Relaxed structures: Fm-3m Au(110) on Pnma LaLuO3(100)

4 cells of Au(110) on 1 of LaLuO3(100), with [1-10] along [001]; the film is strained by +0.9% and −0.6% in the plane and −0.1% along its normal. The learned potential PET-MAD placed the film on the substrate, for up to three pairs of terminations. DFT then relaxed up to 6 Å on each side of the interface, with the rest of the substrate held and the rest of the film rigid, and the same atoms of each slab alone.

The interface (Au32La14Lu14O42), relaxed in r2SCAN+rVV10:
102
Lattice="5.7778 0 0 0 8.2952 0 0 0 44.8" pbc="T T F"
O 3.693 0.135 6.613
O 3.691 4.013 6.614
O 0.62 2.074 7.158
La 2.971 6.224 7.256
Lu 5.632 0.097 7.511
Lu 5.629 4.053 7.51
La 2.863 2.075 7.616
O 5.24 6.221 7.666
O 1.671 4.697 8.651
O 1.673 7.745 8.65
O 4.712 0.478 9.335
O 4.71 3.668 9.334
O 2.211 2.074 10.118
La 0.128 6.221 10.104
Lu 2.869 0.005 10.416
Lu 2.869 4.143 10.417
O 3.552 6.222 10.671
La 5.707 2.074 10.776
O 1.131 4.659 11.623
O 1.131 7.784 11.623
O 4.02 0.511 12.252
O 4.02 3.636 12.252
O 0.673 2.074 13.145
La 2.809 6.221 13.137
Lu 0 0 13.427
Lu 0 4.148 13.427
La 2.969 2.074 13.716
O 5.105 6.221 13.708
O 1.758 4.659 14.601
O 1.758 7.784 14.601
O 4.647 0.511 15.23
O 4.647 3.636 15.23
O 2.216 2.074 16.123
La 0.08 6.221 16.116
Lu 2.889 0 16.405
Lu 2.889 4.148 16.405
La 5.698 2.074 16.694
O 3.562 6.221 16.686
O 1.131 4.659 17.579
O 1.131 7.784 17.579
O 4.02 0.511 18.208
O 4.02 3.636 18.208
O 0.673 2.074 19.101
La 2.809 6.221 19.094
Lu 0 0 19.383
Lu 0 4.148 19.383
La 2.969 2.074 19.672
O 5.105 6.221 19.664
O 1.758 4.659 20.558
O 1.758 7.784 20.558
O 4.628 0.506 21.172
O 4.627 3.64 21.17
O 2.224 2.074 22.111
La 0.06 6.223 22.062
Lu 2.887 0.011 22.361
Lu 2.887 4.136 22.361
O 3.525 6.221 22.642
La 5.675 2.075 22.665
O 1.079 4.6 23.48
O 1.081 7.841 23.482
O 4.066 0.528 24.162
O 4.065 3.619 24.162
La 2.918 6.223 25.039
O 0.586 2.075 25.083
Lu 0.068 4.204 25.292
Lu 0.068 8.239 25.293
O 5.172 6.222 25.435
La 2.863 2.075 25.608
O 2.038 4.339 26.12
O 2.038 8.106 26.121
Au 4.644 0.055 28.177
Au 4.645 4.116 28.177
Au 1.746 4.219 28.241
Au 1.745 8.248 28.241
Au 0.299 2.086 29.455
Au 3.193 2.086 29.468
Au 0.249 6.233 29.527
Au 3.23 6.234 29.535
Au 1.706 0.022 30.986
Au 4.598 0.021 31.048
Au 1.706 4.153 30.986
Au 4.599 4.154 31.048
Au 0.263 2.088 32.423
Au 3.144 2.088 32.429
Au 0.263 6.236 32.452
Au 3.14 6.236 32.45
Au 1.701 0.014 33.904
Au 4.59 0.014 33.904
Au 1.701 4.162 33.904
Au 4.59 4.162 33.904
Au 0.26 2.086 35.312
Au 3.148 2.086 35.312
Au 0.26 6.233 35.312
Au 3.148 6.233 35.312
Au 1.705 0.009 36.899
Au 4.594 0.009 36.899
Au 1.705 4.157 36.899
Au 4.594 4.157 36.899
Au 0.262 2.083 38.148
Au 3.151 2.083 38.148
Au 0.262 6.231 38.148
Au 3.151 6.231 38.148

The strained slab of Fm-3m Au(110) alone (Au32), relaxed in r2SCAN+rVV10:
32
Lattice="5.7778 0 0 0 8.2952 0 0 0 23.04" pbc="T T F"
Au 1.704 0.019 6.533
Au 4.592 0.018 6.533
Au 1.703 4.165 6.535
Au 4.592 4.166 6.535
Au 0.257 2.091 7.784
Au 3.146 2.092 7.786
Au 0.257 6.239 7.781
Au 3.145 6.239 7.783
Au 1.697 0.016 9.368
Au 4.587 0.018 9.367
Au 1.697 4.167 9.368
Au 4.586 4.165 9.368
Au 0.252 2.092 10.771
Au 3.14 2.092 10.771
Au 0.251 6.24 10.771
Au 3.141 6.24 10.771
Au 1.694 0.019 12.264
Au 4.583 0.019 12.264
Au 1.694 4.166 12.264
Au 4.583 4.166 12.264
Au 0.252 2.09 13.671
Au 3.141 2.09 13.671
Au 0.252 6.238 13.671
Au 3.141 6.238 13.671
Au 1.697 0.014 15.259
Au 4.586 0.014 15.259
Au 1.697 4.162 15.259
Au 4.586 4.162 15.259
Au 0.255 2.088 16.507
Au 3.143 2.088 16.507
Au 0.255 6.235 16.507
Au 3.143 6.235 16.507
